Relaxed point defects in Mo2SeS3 (Pnma)

Each is one defect in a periodic cell, named by the atoms that it adds and removes. Nearby atoms may have rearranged, and its site needn't be the most stable one. Unless it was free, the lattice is the bulk crystal's, which may come from another functional.

One interstitial H atom (HMo24S36Se12, charge -1), relaxed in r2SCAN+rVV10:
73
Lattice="0 -9.6169 0 -11.0905 0 0 0 0 -12.6583" pbc="T T T"
Se -3.184 -8.823 -11.229
Se -3.183 -5.618 -11.23
Se -3.172 -2.412 -11.238
S -8.731 -8.824 -10.974
S -5.987 -7.221 -11.043
S -0.373 -7.22 -11.029
S -8.731 -5.616 -10.975
S -5.986 -4.012 -11.045
S -0.374 -4.017 -11.027
S -8.73 -2.41 -10.973
S -5.986 -0.809 -11.044
S -0.376 -0.806 -11.03
Mo -10.591 -8.821 -9.456
Mo -5.048 -8.823 -9.512
Mo -7.788 -7.219 -9.454
Mo -2.242 -7.22 -9.519
Mo -10.591 -5.617 -9.457
Mo -5.05 -5.615 -9.515
Mo -7.788 -4.013 -9.454
Mo -2.243 -4.013 -9.52
Mo -10.594 -2.411 -9.461
Mo -5.046 -2.411 -9.512
Mo -7.789 -0.808 -9.452
Mo -2.244 -0.81 -9.52
S -3.186 -8.822 -7.998
S -3.187 -5.617 -8
S -3.185 -2.411 -7.997
S -5.92 -7.219 -7.944
S -0.441 -7.219 -7.928
S -5.92 -4.013 -7.944
S -0.442 -4.013 -7.93
S -5.92 -0.81 -7.943
S -0.443 -0.809 -7.93
Se -8.728 -8.819 -7.742
Se -8.727 -5.615 -7.744
Se -8.731 -2.411 -7.742
Se -2.307 -7.207 -4.889
Se -2.296 -3.998 -4.875
Se -2.297 -0.798 -4.873
S -10.61 -8.818 -4.682
S -5.118 -8.805 -4.707
S -10.61 -5.599 -4.686
S -5.119 -5.609 -4.711
S -7.845 -4.016 -4.675
S -10.618 -2.397 -4.683
S -5.116 -2.396 -4.706
S -7.843 -0.779 -4.673
S -7.865 -7.209 -4.645
Mo -3.265 -8.802 -3.187
Mo -0.458 -7.206 -3.161
Mo -3.266 -5.61 -3.189
Mo -8.773 -2.398 -3.21
Mo -3.262 -2.398 -3.18
Mo -8.79 -8.819 -3.122
Mo -5.999 -7.206 -3.136
Mo -8.791 -5.597 -3.125
Mo -5.993 -4.006 -3.144
Mo -0.455 -3.977 -3.125
Mo -5.994 -0.79 -3.142
Mo -0.456 -0.82 -3.124
S -2.325 -7.205 -1.658
S -2.34 -4.006 -1.654
S -2.343 -0.789 -1.654
S -10.656 -8.8 -1.594
S -5.071 -8.807 -1.601
S -10.654 -5.61 -1.597
S -5.072 -5.603 -1.601
S -5.072 -2.398 -1.609
Se -7.858 -7.205 -1.42
Se -7.875 -3.975 -1.436
S -10.836 -2.398 -1.408
Se -7.876 -0.823 -1.433
H -0.874 -2.401 -0.517

One interstitial H atom (HMo24S36Se12, atomic moments summing to 0.8 μB), loosely relaxed in r2SCAN+rVV10:
73
Lattice="0 -9.6169 0 -11.0905 0 0 0 0 -12.6583" pbc="T T T"
Se -3.187 -8.819 -11.224
Se -3.187 -5.614 -11.224
Se -3.187 -2.409 -11.224
S -8.734 -8.82 -10.971
S -5.989 -7.218 -11.039
S -0.378 -7.217 -11.025
S -8.734 -5.614 -10.971
S -5.99 -4.011 -11.038
S -0.379 -4.015 -11.019
S -8.734 -2.409 -10.97
S -5.99 -0.806 -11.038
S -0.379 -0.803 -11.02
Mo -10.594 -8.817 -9.454
Mo -5.051 -8.82 -9.509
Mo -7.791 -7.217 -9.452
Mo -2.246 -7.217 -9.515
Mo -10.594 -5.616 -9.454
Mo -5.052 -5.614 -9.509
Mo -7.792 -4.011 -9.45
Mo -2.248 -4.011 -9.514
Mo -10.596 -2.408 -9.455
Mo -5.052 -2.408 -9.508
Mo -7.793 -0.805 -9.45
Mo -2.248 -0.805 -9.514
S -3.19 -8.819 -7.995
S -3.19 -5.614 -7.995
S -3.191 -2.408 -7.994
S -5.924 -7.217 -7.94
S -0.444 -7.217 -7.925
S -5.925 -4.012 -7.939
S -0.444 -4.012 -7.927
S -5.925 -0.806 -7.939
S -0.444 -0.804 -7.927
Se -8.731 -8.817 -7.741
Se -8.731 -5.614 -7.742
Se -8.733 -2.408 -7.74
Se -2.314 -7.209 -4.896
Se -2.312 -4.005 -4.893
Se -2.313 -0.797 -4.893
S -10.612 -8.815 -4.696
S -5.125 -8.806 -4.708
S -10.612 -5.605 -4.696
S -5.125 -5.611 -4.709
S -7.852 -4.017 -4.663
S -10.608 -2.401 -4.674
S -5.126 -2.4 -4.708
S -7.852 -0.785 -4.662
S -7.869 -7.21 -4.641
Mo -3.266 -8.807 -3.191
Mo -0.458 -7.21 -3.17
Mo -3.265 -5.611 -3.192
Mo -0.469 -4.008 -3.155
Mo -8.762 -2.401 -3.171
Mo -3.264 -2.401 -3.192
Mo -0.47 -0.794 -3.154
Mo -8.806 -8.814 -3.117
Mo -6.002 -7.209 -3.135
Mo -8.806 -5.605 -3.118
Mo -5.996 -4.01 -3.14
Mo -5.996 -0.792 -3.14
S -2.326 -7.208 -1.664
S -2.34 -4.01 -1.666
S -2.342 -0.79 -1.667
S -10.669 -8.804 -1.6
S -5.068 -8.808 -1.605
S -10.668 -5.614 -1.6
S -5.067 -5.608 -1.605
S -5.066 -2.4 -1.61
S -10.786 -2.4 -1.501
Se -7.862 -7.209 -1.414
Se -7.86 -3.998 -1.423
Se -7.861 -0.804 -1.423
H -0.666 -2.401 -0.501

One interstitial H atom (HMo48S72Se24, charge +1), loosely relaxed in r2SCAN+rVV10:
145
Lattice="-11.0905 -9.6169 0 11.0905 -9.6169 0 0 -9.6169 12.6583" pbc="T T T"
Se -3.215 -15.226 1.419
Se -3.215 -12.022 1.419
Se 7.876 -12.021 1.419
Se -3.212 -8.815 1.42
Se 7.875 -8.815 1.417
Se -3.214 -5.608 1.419
S -0.407 -20.034 1.613
S -0.407 -16.829 1.613
S -6.016 -13.623 1.605
S -0.407 -13.624 1.614
S 5.074 -13.623 1.604
S -6.018 -10.42 1.608
S -0.406 -10.419 1.614
S 5.074 -10.418 1.602
S -6.018 -7.21 1.607
S -0.406 -7.211 1.613
S 5.074 -7.212 1.602
S -0.407 -4.005 1.614
S 2.327 -18.432 1.671
S 2.328 -15.227 1.671
S -8.762 -12.02 1.672
S 2.329 -12.022 1.671
S 2.329 -8.815 1.67
S 2.329 -5.608 1.67
Mo -2.274 -16.83 3.126
Mo -5.077 -15.227 3.134
Mo 6.015 -15.223 3.136
Mo -2.272 -13.625 3.128
Mo 8.818 -13.623 3.128
Mo -5.075 -12.024 3.137
Mo 6.013 -12.019 3.134
Mo -2.271 -10.421 3.127
Mo 8.817 -10.418 3.126
Mo -5.078 -8.815 3.129
Mo 6.012 -8.815 3.133
Mo -2.272 -7.21 3.127
Mo 0.465 -18.432 3.184
Mo 3.267 -16.831 3.193
Mo 0.466 -15.227 3.184
Mo -7.818 -13.623 3.192
Mo 3.273 -13.624 3.191
Mo -10.624 -12.02 3.184
Mo 0.468 -12.022 3.184
Mo -7.823 -10.416 3.193
Mo 3.273 -10.418 3.19
Mo 0.468 -8.815 3.183
Mo 3.273 -7.212 3.19
Mo 0.468 -5.608 3.183
S -3.217 -18.432 4.647
S -3.216 -15.228 4.647
S 7.876 -15.224 4.648
S -3.214 -12.024 4.649
S 7.874 -12.019 4.647
S -3.213 -8.815 4.644
S -0.474 -20.035 4.714
S -5.952 -16.83 4.703
S -0.474 -16.829 4.714
S 5.137 -16.828 4.701
S -5.952 -13.627 4.705
S -0.471 -13.624 4.715
S 5.138 -13.62 4.704
S -5.953 -10.418 4.701
S -0.469 -10.418 4.713
S 5.138 -10.417 4.703
S -0.469 -7.211 4.713
S -0.471 -4.006 4.715
Se 2.325 -18.432 4.9
Se -8.759 -15.227 4.899
Se 2.328 -15.224 4.9
Se -8.762 -12.023 4.9
Se 2.331 -12.02 4.899
Se 2.331 -8.815 4.898
H 5.878 -18.452 6.68
Se -2.343 -20.037 7.747
Se -2.343 -16.833 7.747
Se 8.766 -16.818 7.734
Se -2.345 -13.628 7.746
Se 8.746 -13.625 7.745
Se -2.324 -10.436 7.735
S 0.465 -24.847 7.931
S 0.452 -21.647 7.933
S -5.149 -18.435 7.943
S 0.457 -18.435 7.936
S -5.151 -15.238 7.942
S 0.452 -15.223 7.933
S 5.937 -15.205 7.934
S -5.153 -12.048 7.936
S 0.465 -12.024 7.931
S 5.939 -12.014 7.941
S 0.467 -8.818 7.929
S 3.184 -20.049 7.993
S 5.935 -18.438 8.04
S -7.884 -16.834 7.999
S 3.183 -16.821 7.992
S -7.89 -13.634 8
S 3.201 -13.619 7.999
S 3.206 -10.418 7.999
Mo 7.853 -18.435 9.443
Mo -0.482 -23.25 9.463
Mo -3.286 -21.641 9.455
Mo 2.254 -21.643 9.519
Mo 5.04 -20.084 9.508
Mo -6.025 -20.035 9.514
Mo -0.48 -20.041 9.464
Mo -8.828 -18.435 9.52
Mo -3.284 -18.435 9.457
Mo 2.264 -18.435 9.521
Mo -6.025 -16.835 9.514
Mo -0.48 -16.829 9.464
Mo 5.04 -16.787 9.505
Mo 10.612 -16.831 9.458
Mo -8.829 -15.233 9.521
Mo -3.286 -15.229 9.456
Mo 2.254 -15.226 9.519
Mo 7.802 -15.235 9.453
Mo -6.024 -13.636 9.511
Mo -0.481 -13.621 9.463
Mo 5.066 -13.617 9.51
Mo -3.288 -12.018 9.454
Mo 2.262 -12.02 9.52
Mo -0.478 -10.423 9.458
S 0.396 -24.852 11.033
S -2.345 -23.248 10.973
S 6.001 -21.654 11.047
S -5.087 -21.636 11.045
S 0.389 -21.648 11.034
S -2.342 -20.039 10.977
S -5.085 -18.435 11.045
S 0.394 -18.435 11.032
S 6.002 -18.435 10.998
S -2.341 -16.831 10.977
S 8.756 -16.832 10.977
S -5.087 -15.235 11.045
S 0.39 -15.223 11.034
S 6 -15.217 11.045
S -2.345 -13.622 10.974
S 0.396 -12.019 11.034
S -2.334 -10.421 10.978
S 0.396 -8.818 11.03
Se 3.201 -23.249 11.23
Se -7.888 -20.035 11.232
Se 3.193 -20.046 11.234
Se -7.888 -16.835 11.232
Se 3.194 -16.824 11.233
Se 3.201 -13.621 11.229
